Relaxed structures from a DFT study of B on Ge's site next to interstitial F in Ge (Fd-3m)

They can include metastable forms and reference structures, such as a clean host or a free molecule. Learned potentials proposed many of the starting structures, and made any amorphous part.

A periodic cell (BFGe255), relaxed in HSE06:
257
Lattice="-11.372 11.372 11.372 11.372 -11.372 11.372 11.372 11.372 -11.372" pbc="T T T"
Ge 8.531 8.53 -8.524
Ge 7.105 7.108 -7.1
Ge 12.791 7.11 -7.107
Ge 9.957 9.964 -7.109
Ge 7.12 12.8 -7.109
Ge 8.514 5.684 -5.67
Ge 14.213 5.688 -5.685
Ge 5.681 8.525 -5.677
Ge 11.37 8.534 -5.688
Ge 8.532 11.376 -5.682
Ge 5.691 14.214 -5.688
Ge 12.789 4.267 -4.265
Ge 4.259 7.102 -4.25
Ge 9.947 7.111 -4.264
Ge 7.107 9.95 -4.264
Ge 4.268 12.79 -4.264
Ge 7.083 4.266 -4.238
Ge 8.525 2.843 -2.841
Ge 14.21 2.847 -2.841
Ge 2.844 2.868 -2.829
Ge 5.642 5.673 -2.802
Ge 11.369 5.689 -2.844
Ge 2.83 8.485 -2.802
Ge 8.523 8.526 -2.841
Ge 5.682 11.366 -2.84
Ge 2.846 14.213 -2.844
Ge 7.105 1.427 -1.415
Ge 12.791 1.422 -1.421
Ge 9.948 4.266 -1.422
Ge 15.633 4.269 -1.423
Ge 7.098 7.103 -1.418
Ge 12.794 7.116 -1.431
Ge 4.26 9.941 -1.418
Ge 9.949 9.95 -1.424
Ge 1.422 12.791 -1.422
Ge 7.106 12.793 -1.424
Ge 4.273 15.637 -1.431
Ge 1.426 18.476 -1.423
Ge 4.202 4.293 -1.326
Ge 1.45 7.046 -1.326
Ge 2.844 0.013 0.025
Ge 8.525 0.001 0
Ge 14.21 0.001 0.005
Ge 5.678 2.846 0.004
Ge 11.369 2.841 -0.002
Ge 17.049 2.842 -0.001
Ge 8.524 5.684 0
Ge 14.213 5.692 -0.002
Ge 0.003 8.522 0.004
Ge 5.689 8.532 0.004
Ge 11.372 8.529 -0.003
Ge 2.841 11.368 0
Ge 8.53 11.373 -0.002
Ge 5.686 14.215 -0.003
Ge 2.849 17.056 -0.002
Ge -0.001 19.892 -0.001
Ge 2.786 5.629 0.24
F 0.788 3.629 0.784
Ge 7.083 -1.396 1.424
Ge 12.789 -1.423 1.425
Ge 21.222 1.321 1.44
Ge 9.948 1.42 1.423
Ge 15.633 1.42 1.426
Ge 7.101 4.27 1.427
Ge 12.794 4.259 1.417
Ge 18.475 4.261 1.418
Ge 9.951 7.105 1.416
Ge 1.426 9.945 1.427
Ge 7.11 9.953 1.42
Ge -1.423 12.791 1.423
Ge 4.261 12.794 1.416
Ge 1.416 15.637 1.417
Ge -1.423 18.476 1.426
Ge 1.417 21.318 1.418
Ge 4.202 1.517 1.451
Ge -1.327 7.046 1.451
Ge 4.288 7.131 1.452
B 1.64 4.483 1.64
Ge 2.843 -2.841 2.844
Ge 8.514 -2.827 2.841
Ge 14.213 -2.843 2.846
Ge 0.025 0.013 2.845
Ge 5.642 0.041 2.831
Ge 11.369 -0.001 2.847
Ge 17.058 0.002 2.848
Ge 8.524 2.843 2.841
Ge 14.213 2.84 2.849
Ge -2.83 2.868 2.845
Ge 2.785 3.083 2.786
Ge 0.239 5.628 2.785
Ge 11.37 5.677 2.834
Ge -2.803 8.485 2.831
Ge 8.535 8.531 2.837
Ge 0 11.368 2.841
Ge 5.688 11.378 2.837
Ge -2.844 14.213 2.847
Ge 2.833 14.213 2.834
Ge -0.003 17.056 2.849
Ge 5.708 5.707 2.865
Ge 2.864 8.552 2.865
Ge 1.45 1.517 4.203
Ge -1.327 4.293 4.203
Ge 12.797 7.092 4.249
Ge 4.249 15.64 4.249
Ge 7.106 -4.258 4.265
Ge 12.791 -4.264 4.268
Ge 4.259 -1.408 4.26
Ge 9.947 -1.422 4.268
Ge 15.636 -1.423 4.272
Ge 7.098 1.424 4.26
Ge 12.794 1.412 4.274
Ge 4.287 4.295 4.288
Ge 9.951 4.258 4.262
Ge 15.639 4.263 4.265
Ge -4.251 7.102 4.259
Ge 1.451 7.13 4.287
Ge 7.128 7.119 4.276
Ge -1.419 9.941 4.26
Ge 9.955 9.948 4.254
Ge 4.275 9.971 4.276
Ge -4.265 12.79 4.268
Ge 1.415 12.794 4.262
Ge 7.104 12.798 4.254
Ge -1.432 15.637 4.274
Ge 2.83 0.041 5.643
Ge -2.803 5.673 5.643
Ge 8.531 -5.681 5.687
Ge 14.215 -5.686 5.688
Ge 5.681 -2.834 5.682
Ge 11.37 -2.845 5.692
Ge 8.522 0.002 5.683
Ge 14.212 -0.015 5.702
Ge 0.003 2.846 5.679
Ge 5.689 2.847 5.689
Ge 11.372 2.84 5.687
Ge 2.864 5.707 5.709
Ge 8.535 5.679 5.689
Ge 14.217 5.685 5.687
Ge -5.678 8.525 5.682
Ge 0.004 8.532 5.689
Ge 5.688 8.531 5.689
Ge 11.367 8.504 5.662
Ge -2.841 11.366 5.683
Ge 2.836 11.378 5.689
Ge 8.518 11.361 5.667
Ge -5.688 14.214 5.692
Ge -0.004 14.215 5.687
Ge 5.661 14.211 5.662
Ge 4.264 -4.258 7.106
Ge 9.957 -4.267 7.122
Ge 1.423 -1.396 7.084
Ge 7.107 -1.422 7.108
Ge 12.795 -1.446 7.134
Ge -1.416 1.427 7.106
Ge 4.26 1.424 7.099
Ge 9.949 1.418 7.107
Ge -4.239 4.266 7.084
Ge 1.426 4.27 7.102
Ge 7.11 4.262 7.11
Ge 12.796 4.261 7.107
Ge -7.101 7.107 7.106
Ge -1.419 7.103 7.099
Ge 4.275 7.119 7.129
Ge 9.955 7.096 7.105
Ge 7.105 9.949 7.106
Ge 12.801 9.91 7.067
Ge -4.265 9.95 7.108
Ge 1.419 9.953 7.11
Ge -7.11 12.8 7.122
Ge -1.425 12.792 7.107
Ge 4.253 12.798 7.105
Ge 9.938 12.781 7.077
Ge 7.067 15.644 7.068
Ge 5.686 -5.681 8.532
Ge 11.397 -5.685 8.543
Ge 2.84 -2.827 8.514
Ge 8.532 -2.84 8.533
Ge -0.001 0.001 8.526
Ge 5.682 0.002 8.523
Ge 11.371 -0.004 8.531
Ge -2.842 2.843 8.526
Ge 2.841 2.843 8.525
Ge 8.53 2.841 8.531
Ge -5.67 5.684 8.514
Ge 0 5.684 8.525
Ge 5.688 5.679 8.535
Ge 11.376 5.682 8.531
Ge -8.524 8.53 8.532
Ge -2.841 8.526 8.523
Ge 2.836 8.531 8.535
Ge 8.518 8.509 8.519
Ge 11.344 11.304 8.461
Ge -5.683 11.376 8.533
Ge -0.003 11.373 8.531
Ge 5.666 11.361 8.519
Ge 8.461 14.187 8.461
Ge 9.85 -7.09 9.851
Ge 4.268 -1.422 9.947
Ge 1.422 1.421 9.949
Ge 7.106 1.418 9.95
Ge -1.423 4.266 9.949
Ge -4.265 7.111 9.947
Ge -1.425 9.95 9.95
Ge 9.938 9.92 9.939
Ge 7.076 12.782 9.939
Ge 7.121 -4.267 9.958
Ge 9.956 -1.423 9.957
Ge 4.261 4.258 9.952
Ge 9.95 4.263 9.951
Ge 1.415 7.105 9.952
Ge 7.104 7.096 9.956
Ge 4.253 9.948 9.956
Ge -7.11 9.964 9.958
Ge 11.015 -8.885 11.016
Ge 8.461 11.304 11.344
Ge 8.542 -5.685 11.397
Ge 5.691 -2.845 11.371
Ge 2.846 -0.001 11.37
Ge 8.53 -0.004 11.372
Ge -0.002 2.841 11.369
Ge 5.686 2.84 11.373
Ge 11.37 2.84 11.371
Ge -2.844 5.689 11.37
Ge 2.833 5.677 11.37
Ge 8.53 5.682 11.377
Ge -5.688 8.534 11.371
Ge -0.003 8.529 11.373
Ge 5.661 8.504 11.368
Ge 4.267 -4.264 12.792
Ge 1.424 -1.423 12.79
Ge 7.133 -1.446 12.796
Ge -1.421 1.422 12.792
Ge 4.273 1.412 12.795
Ge -4.266 4.267 12.79
Ge 1.416 4.259 12.795
Ge 7.106 4.261 12.797
Ge -7.107 7.11 12.792
Ge -1.432 7.116 12.795
Ge 4.249 7.092 12.798
Ge 7.067 9.91 12.802
Ge 5.687 -5.686 14.216
Ge 2.845 -2.843 14.214
Ge 0.004 0.001 14.211
Ge 5.702 -0.015 14.213
Ge -2.842 2.847 14.211
Ge 2.848 2.84 14.213
Ge -5.686 5.688 14.214
Ge -0.003 5.692 14.213
Ge 5.686 5.685 14.218
Ge 4.271 -1.423 15.637
Ge 1.426 1.42 15.634
Ge -1.424 4.269 15.634
Ge 4.264 4.263 15.64
Ge -0.001 2.842 17.05
Ge 2.848 0.002 17.059
Ge 1.417 4.26 18.476
Ge 1.438 1.321 21.222

A periodic cell (BFGe255, charge -2), relaxed in HSE06:
257
Lattice="-11.372 11.372 11.372 11.372 -11.372 11.372 11.372 11.372 -11.372" pbc="T T T"
Ge 8.536 8.538 -8.525
Ge 7.114 7.113 -7.109
Ge 12.797 7.111 -7.107
Ge 9.974 9.992 -7.149
Ge 7.146 12.804 -7.129
Ge 8.526 5.686 -5.684
Ge 14.219 5.688 -5.683
Ge 5.686 8.53 -5.687
Ge 11.367 8.549 -5.706
Ge 8.536 11.368 -5.696
Ge 7.102 4.265 -4.261
Ge 9.953 7.117 -4.275
Ge 7.114 9.951 -4.27
Ge 4.274 12.796 -4.275
Ge 8.525 2.843 -2.839
Ge 5.676 5.681 -2.839
Ge 11.372 5.691 -2.848
Ge 2.841 8.525 -2.837
Ge 8.526 8.526 -2.843
Ge 5.689 11.371 -2.846
Ge 2.847 14.213 -2.847
Ge 7.097 1.427 -1.416
Ge 18.51 1.423 -1.42
Ge 4.241 4.266 -1.424
Ge 9.951 4.266 -1.423
Ge 15.636 4.258 -1.415
Ge 7.102 7.104 -1.423
Ge 12.795 7.109 -1.42
Ge 4.266 9.949 -1.425
Ge 9.949 9.951 -1.423
Ge 1.422 12.792 -1.423
Ge 7.109 12.794 -1.424
Ge 4.266 15.636 -1.421
Ge 1.422 18.484 -1.416
Ge 1.253 1.6 -1.242
Ge 8.525 0.003 0
Ge 19.965 0.026 0.009
Ge 2.777 0.057 -0.012
B 0.035 2.843 0
Ge 5.665 2.843 0
Ge 11.375 2.843 0
Ge 17.062 2.843 0
Ge 2.776 5.629 0.012
Ge 8.525 5.682 0
Ge 14.219 5.69 0
Ge 0.01 8.516 -0.002
Ge 5.663 8.507 0.002
Ge 11.371 8.53 0
Ge 2.845 11.371 0
Ge 8.521 11.365 0.001
Ge 5.688 14.215 0
Ge 2.845 17.058 0
Ge 0.01 19.913 0.002
Ge 1.253 4.085 1.243
Ge 1.42 -1.402 1.437
Ge 7.102 -1.418 1.423
Ge 18.518 -1.4 1.41
Ge 4.241 1.419 1.424
Ge 9.951 1.419 1.423
Ge 15.637 1.428 1.415
Ge 7.097 4.259 1.416
Ge 12.798 4.268 1.426
Ge -1.422 7.111 1.426
Ge 4.224 7.069 1.409
Ge 9.949 7.104 1.42
Ge 1.422 9.946 1.416
Ge 7.094 9.936 1.419
Ge 4.266 12.793 1.422
Ge 9.945 12.791 1.423
Ge 1.422 15.637 1.423
Ge -1.417 18.489 1.419
Ge 2.841 -2.839 2.837
Ge 8.526 -2.841 2.843
Ge 14.219 -2.841 2.846
Ge 5.677 0.004 2.839
Ge 11.372 -0.006 2.848
Ge 17.077 0.01 2.833
Ge -0.029 0.079 2.764
Ge -2.779 2.833 2.817
Ge 8.525 2.843 2.84
Ge 14.219 2.843 2.848
Ge 2.777 2.855 2.786
Ge 0.004 5.618 2.775
Ge 5.671 5.679 2.836
Ge 11.374 5.692 2.85
Ge -2.841 8.528 2.849
Ge 2.837 8.516 2.839
Ge 8.526 8.523 2.841
Ge -0.002 11.368 2.84
Ge 5.684 11.368 2.845
Ge -2.851 14.214 2.85
Ge 2.847 14.216 2.847
Ge 0 17.062 2.843
Ge 1.42 1.406 4.245
Ge 4.224 4.251 4.227
Ge 1.405 7.063 4.22
Ge 7.114 -4.266 4.27
Ge 12.797 -4.264 4.269
Ge 4.264 -1.424 4.267
Ge 9.953 -1.432 4.275
Ge 15.65 -1.412 4.255
Ge 7.102 1.42 4.261
Ge 12.795 1.422 4.266
Ge -1.422 4.268 4.269
Ge 9.949 4.262 4.262
Ge 15.639 4.276 4.265
Ge 7.098 7.098 4.256
Ge 12.791 7.123 4.28
Ge 4.258 9.94 4.26
Ge 9.946 9.947 4.264
Ge -1.426 9.951 4.268
Ge -4.278 12.795 4.278
Ge 1.418 12.791 4.261
Ge 7.107 12.789 4.269
Ge -1.423 15.638 4.264
Ge 4.274 15.633 4.275
Ge 8.536 -5.682 5.696
Ge 14.213 -5.692 5.69
Ge 11.367 -2.864 5.707
Ge 5.687 -2.845 5.687
Ge 2.841 0.005 5.682
Ge 8.526 0 5.684
Ge 14.219 -0.003 5.684
Ge 0.01 2.841 5.674
Ge 5.663 2.845 5.665
Ge 11.371 2.842 5.688
Ge 17.072 2.842 5.668
Ge -2.841 5.692 5.685
Ge 2.837 5.681 5.673
Ge 8.526 5.684 5.68
Ge 14.213 5.687 5.692
Ge -5.686 8.533 5.691
Ge 0.001 8.505 5.662
Ge 5.687 8.524 5.682
Ge 11.373 8.552 5.71
Ge -2.846 11.374 5.692
Ge 2.841 11.37 5.681
Ge 8.531 11.366 5.687
Ge -5.709 14.213 5.708
Ge -0.001 14.215 5.685
Ge 5.7 14.215 5.705
Ge 7.146 -7.119 7.129
Ge 12.792 -7.092 7.127
Ge 4.278 -4.275 7.117
Ge 9.974 -4.307 7.149
Ge 15.636 -4.263 7.106
Ge 1.425 -1.422 7.103
Ge 7.114 -1.427 7.109
Ge 12.797 -1.426 7.107
Ge -1.417 1.424 7.098
Ge 4.266 1.417 7.107
Ge 9.949 1.419 7.108
Ge -4.265 4.268 7.103
Ge 1.422 4.259 7.103
Ge 7.094 4.262 7.094
Ge 12.79 4.267 7.111
Ge -7.114 7.117 7.113
Ge -1.426 7.111 7.108
Ge 4.258 7.102 7.098
Ge 9.946 7.107 7.104
Ge 1.419 9.935 7.092
Ge 7.098 9.948 7.105
Ge -4.274 9.959 7.117
Ge -7.148 12.806 7.146
Ge -1.423 12.795 7.11
Ge 4.267 12.781 7.107
Ge 9.95 12.789 7.104
Ge 1.423 15.635 7.106
Ge 5.705 -5.697 8.539
Ge 8.536 -2.853 8.525
Ge 2.847 -2.846 8.527
Ge 0 0 8.525
Ge 5.689 -0.004 8.529
Ge 11.371 -0.005 8.53
Ge -2.842 2.842 8.523
Ge 2.845 2.843 8.529
Ge 8.521 2.844 8.522
Ge -5.688 5.689 8.527
Ge -0.002 5.683 8.525
Ge 5.684 5.688 8.526
Ge 11.37 5.69 8.532
Ge -8.535 8.542 8.534
Ge -2.846 8.535 8.531
Ge 2.841 8.523 8.527
Ge 8.531 8.529 8.523
Ge -5.701 11.379 8.536
Ge 0.002 11.365 8.522
Ge 5.695 11.378 8.536
Ge 2.847 14.214 8.525
Ge 8.593 -8.52 8.555
Ge 14.148 -8.541 8.586
Ge 11.343 -5.766 8.609
Ge 12.792 -4.284 9.935
Ge 1.422 1.419 9.95
Ge -1.427 4.267 9.949
Ge 9.945 4.266 9.948
Ge 1.418 7.103 9.948
Ge 7.107 7.112 9.947
Ge 4.267 9.949 9.938
Ge 9.95 9.946 9.947
Ge 1.426 12.789 9.947
Ge 7.146 -4.286 9.962
Ge 4.274 -1.432 9.954
Ge 9.955 -1.432 9.953
Ge 7.109 1.418 9.951
Ge 4.266 4.264 9.95
Ge -4.278 7.121 9.953
Ge -7.148 9.988 9.963
Ge -1.423 9.953 9.952
Ge 10.087 -7.317 10.16
F 8.558 -8.53 11.372
Ge 8.593 -5.712 11.363
Ge 5.7 -2.862 11.371
Ge 2.847 -0.005 11.371
Ge 8.53 -0.006 11.372
Ge -0.003 2.843 11.372
Ge 5.688 2.843 11.372
Ge 11.369 2.843 11.372
Ge -2.851 5.693 11.371
Ge 2.847 5.69 11.373
Ge 8.53 5.691 11.373
Ge -0.001 8.527 11.373
Ge 5.7 8.547 11.373
Ge -5.709 8.55 11.37
Ge 2.847 11.367 11.372
Ge 10.087 -9.742 12.584
Ge 7.138 -7.109 12.792
Ge 4.267 -4.264 12.806
Ge 1.418 -1.418 12.796
Ge 7.107 -1.426 12.797
Ge 4.266 1.421 12.794
Ge 9.945 1.42 12.796
Ge -4.263 4.264 12.796
Ge 1.422 4.266 12.795
Ge 7.109 4.267 12.793
Ge -7.106 7.108 12.798
Ge -1.423 7.107 12.796
Ge 4.274 7.117 12.791
Ge 1.423 9.949 12.792
Ge 5.695 -5.693 14.209
Ge 2.841 -2.838 14.217
Ge -0.002 0.002 14.219
Ge 5.684 -0.002 14.218
Ge -2.842 2.843 14.221
Ge 2.845 2.842 14.216
Ge -5.683 5.686 14.219
Ge -0.001 5.685 14.22
Ge 5.689 5.689 14.216
Ge 7.098 -4.262 15.639
Ge 4.258 -1.417 15.646
Ge 1.422 1.427 15.641
Ge -1.417 4.261 15.646
Ge 4.266 4.268 15.637
Ge 2.837 0.004 17.071
Ge 0.01 2.845 17.071
Ge 1.405 -1.377 18.524
Ge 0.004 0.068 19.969

A periodic cell (BFGe255), relaxed in r2SCAN:
257
Lattice="-11.3521 11.3521 11.3521 11.3521 -11.3521 11.3521 11.3521 11.3521 -11.3521" pbc="T T T"
Ge 8.517 8.516 -8.507
Ge 7.094 7.097 -7.087
Ge 12.77 7.099 -7.093
Ge 9.941 9.948 -7.096
Ge 7.11 12.779 -7.096
Ge 8.5 5.675 -5.659
Ge 14.19 5.68 -5.674
Ge 5.672 8.511 -5.666
Ge 11.352 8.521 -5.677
Ge 8.519 11.357 -5.671
Ge 5.682 14.19 -5.677
Ge 12.768 4.261 -4.256
Ge 9.93 7.1 -4.256
Ge 7.096 9.934 -4.256
Ge 4.261 12.769 -4.256
Ge 7.072 4.26 -4.23
Ge 4.252 7.091 -4.242
Ge 8.511 2.839 -2.835
Ge 14.187 2.844 -2.835
Ge 2.839 2.864 -2.823
Ge 5.633 5.665 -2.796
Ge 11.35 5.681 -2.838
Ge 2.826 8.472 -2.796
Ge 8.509 8.512 -2.834
Ge 5.673 11.347 -2.834
Ge 2.842 14.189 -2.838
Ge 7.094 1.426 -1.411
Ge 12.77 1.421 -1.417
Ge 9.932 4.259 -1.418
Ge 15.607 4.263 -1.419
Ge 7.087 7.092 -1.415
Ge 12.773 7.105 -1.427
Ge 4.253 9.925 -1.415
Ge 9.933 9.934 -1.42
Ge 1.421 12.77 -1.418
Ge 7.095 12.772 -1.42
Ge 4.267 15.611 -1.427
Ge 1.424 18.445 -1.419
Ge 4.196 4.286 -1.323
Ge 1.447 7.035 -1.323
Ge 2.839 0.015 0.026
Ge 8.511 0.002 0.001
Ge 14.187 0.003 0.006
Ge 5.67 2.843 0.005
Ge 11.35 2.838 0
Ge 17.02 2.838 0.001
Ge 8.511 5.675 0.001
Ge 14.189 5.683 -0.001
Ge 0.004 8.508 0.005
Ge 5.681 8.519 0.006
Ge 11.353 8.516 -0.001
Ge 2.837 11.349 0.002
Ge 8.517 11.355 -0.001
Ge -0.001 14.188 0
Ge 5.677 14.192 -0.001
Ge 2.845 17.028 -0.001
Ge 0 19.859 0.001
Ge 2.784 5.623 0.239
F 0.786 3.623 0.784
Ge 7.072 -1.392 1.422
Ge 12.768 -1.419 1.423
Ge 21.188 1.322 1.436
Ge 9.932 1.419 1.422
Ge 15.607 1.419 1.425
Ge 4.196 1.515 1.448
Ge 7.09 4.264 1.426
Ge 12.773 4.253 1.415
Ge 18.444 4.255 1.417
Ge -1.324 7.035 1.448
Ge 9.935 7.094 1.414
Ge 1.425 9.929 1.426
Ge 7.099 9.938 1.418
Ge -1.419 12.77 1.422
Ge 4.255 12.773 1.414
Ge 1.415 15.611 1.415
Ge -1.42 18.445 1.425
Ge 1.416 21.282 1.417
Ge 4.282 7.121 1.451
B 1.644 4.482 1.644
Ge 2.839 -2.835 2.84
Ge 8.5 -2.821 2.837
Ge 14.19 -2.836 2.842
Ge 0.025 0.015 2.84
Ge 5.633 0.042 2.827
Ge 11.35 0 2.843
Ge 17.03 0.004 2.845
Ge 8.511 2.839 2.838
Ge 14.189 2.837 2.845
Ge -2.824 2.864 2.84
Ge 2.784 3.077 2.784
Ge 0.238 5.622 2.784
Ge 11.351 5.668 2.83
Ge -2.797 8.472 2.827
Ge 8.521 8.518 2.833
Ge 0.001 11.349 2.838
Ge 5.679 11.36 2.833
Ge -2.838 14.189 2.843
Ge 2.83 14.189 2.83
Ge -0.002 17.028 2.845
Ge 5.7 5.699 2.861
Ge 2.86 8.538 2.861
Ge 1.447 1.515 4.197
Ge -1.324 4.286 4.197
Ge 12.775 7.081 4.243
Ge 9.939 9.931 4.247
Ge 7.093 12.777 4.247
Ge 4.242 15.614 4.243
Ge 12.77 -4.255 4.261
Ge 7.094 -4.249 4.259
Ge 4.252 -1.404 4.253
Ge 9.93 -1.418 4.262
Ge 15.61 -1.419 4.265
Ge 7.087 1.423 4.254
Ge 12.773 1.411 4.268
Ge 4.282 4.289 4.283
Ge 9.935 4.252 4.256
Ge 15.612 4.257 4.259
Ge -4.243 7.091 4.253
Ge 1.45 7.12 4.283
Ge 7.117 7.108 4.27
Ge -1.416 9.925 4.254
Ge 4.269 9.956 4.27
Ge -4.257 12.769 4.262
Ge 1.414 12.773 4.256
Ge -1.428 15.611 4.268
Ge 2.826 0.042 5.634
Ge -2.797 5.665 5.634
Ge 8.517 -5.67 5.678
Ge 14.191 -5.674 5.679
Ge 5.672 -2.828 5.673
Ge 11.352 -2.839 5.683
Ge 8.509 0.003 5.674
Ge 14.189 -0.014 5.694
Ge 0.004 2.843 5.671
Ge 5.681 2.843 5.681
Ge 11.353 2.836 5.678
Ge 2.86 5.699 5.7
Ge 8.521 5.671 5.68
Ge 14.193 5.676 5.678
Ge -5.667 8.511 5.673
Ge 0.005 8.519 5.681
Ge 5.679 8.518 5.68
Ge 11.349 8.491 5.653
Ge -2.835 11.347 5.674
Ge 8.504 11.343 5.657
Ge 2.832 11.36 5.68
Ge -5.678 14.19 5.683
Ge -0.002 14.192 5.678
Ge 5.652 14.187 5.653
Ge 9.941 -4.258 7.111
Ge 4.258 -4.249 7.095
Ge 1.421 -1.392 7.072
Ge 7.096 -1.418 7.097
Ge 12.773 -1.442 7.122
Ge -1.412 1.426 7.095
Ge 4.253 1.423 7.087
Ge 9.933 1.417 7.096
Ge -4.231 4.26 7.072
Ge 1.425 4.264 7.091
Ge 7.099 4.256 7.1
Ge 12.774 4.255 7.096
Ge -7.088 7.097 7.095
Ge -1.416 7.092 7.087
Ge 4.269 7.108 7.118
Ge 9.939 7.085 7.094
Ge -4.256 9.934 7.097
Ge 1.418 9.938 7.1
Ge 7.094 9.933 7.095
Ge 12.78 9.894 7.056
Ge -7.097 12.779 7.111
Ge -1.421 12.771 7.096
Ge 4.246 12.777 7.094
Ge 9.922 12.76 7.066
Ge 7.055 15.618 7.056
Ge 11.325 11.285 8.447
Ge 8.447 14.164 8.448
Ge 5.678 -5.67 8.518
Ge 11.378 -5.675 8.53
Ge 2.836 -2.821 8.501
Ge 8.519 -2.833 8.52
Ge 0 0.002 8.512
Ge 5.673 0.003 8.51
Ge 11.352 -0.002 8.517
Ge -2.836 2.839 8.512
Ge 2.837 2.839 8.511
Ge 8.517 2.837 8.517
Ge -5.659 5.675 8.501
Ge 0.001 5.675 8.511
Ge 5.679 5.671 8.522
Ge 11.357 5.673 8.517
Ge -8.508 8.516 8.518
Ge -2.835 8.512 8.509
Ge 2.832 8.518 8.522
Ge 8.504 8.495 8.505
Ge 5.657 11.343 8.505
Ge -5.672 11.357 8.52
Ge -0.002 11.355 8.517
Ge 9.835 -7.078 9.836
Ge 7.11 -4.258 9.941
Ge 4.261 -1.418 9.931
Ge 9.94 -1.419 9.941
Ge 1.421 1.419 9.932
Ge 7.095 1.417 9.934
Ge -1.419 4.259 9.932
Ge 4.255 4.252 9.936
Ge 9.934 4.257 9.935
Ge -4.257 7.1 9.931
Ge 1.414 7.094 9.936
Ge 7.093 7.085 9.939
Ge -7.097 9.948 9.941
Ge -1.421 9.934 9.934
Ge 4.246 9.931 9.939
Ge 9.922 9.904 9.923
Ge 7.065 12.76 9.923
Ge 10.997 -8.869 10.998
Ge 5.652 8.491 11.35
Ge 8.447 11.286 11.326
Ge 8.529 -5.675 11.378
Ge 5.682 -2.839 11.352
Ge 2.842 0 11.351
Ge 8.516 -0.002 11.353
Ge -0.001 2.838 11.351
Ge 5.677 2.836 11.354
Ge -2.838 5.681 11.351
Ge 2.83 5.668 11.352
Ge 8.516 5.673 11.358
Ge -5.678 8.521 11.352
Ge -0.002 8.516 11.354
Ge 4.26 -4.255 12.771
Ge 1.422 -1.419 12.769
Ge 7.121 -1.442 12.774
Ge -1.418 1.421 12.771
Ge 4.267 1.411 12.774
Ge -4.257 4.261 12.769
Ge 1.415 4.253 12.773
Ge 7.095 4.255 12.775
Ge -7.094 7.099 12.771
Ge -1.428 7.105 12.774
Ge 4.242 7.081 12.776
Ge 7.055 9.894 12.78
Ge 5.678 -5.674 14.192
Ge 2.841 -2.836 14.191
Ge 0.005 0.003 14.187
Ge 5.693 -0.014 14.189
Ge -2.836 2.844 14.187
Ge 2.845 2.837 14.19
Ge -5.675 5.68 14.191
Ge -0.002 5.683 14.19
Ge 5.677 5.676 14.194
Ge 4.265 -1.419 15.611
Ge 1.424 1.419 15.608
Ge -1.42 4.263 15.608
Ge 4.258 4.257 15.613
Ge 2.844 0.004 17.031
Ge 0 2.838 17.021
Ge 1.416 4.255 18.444
Ge 1.435 1.322 21.188
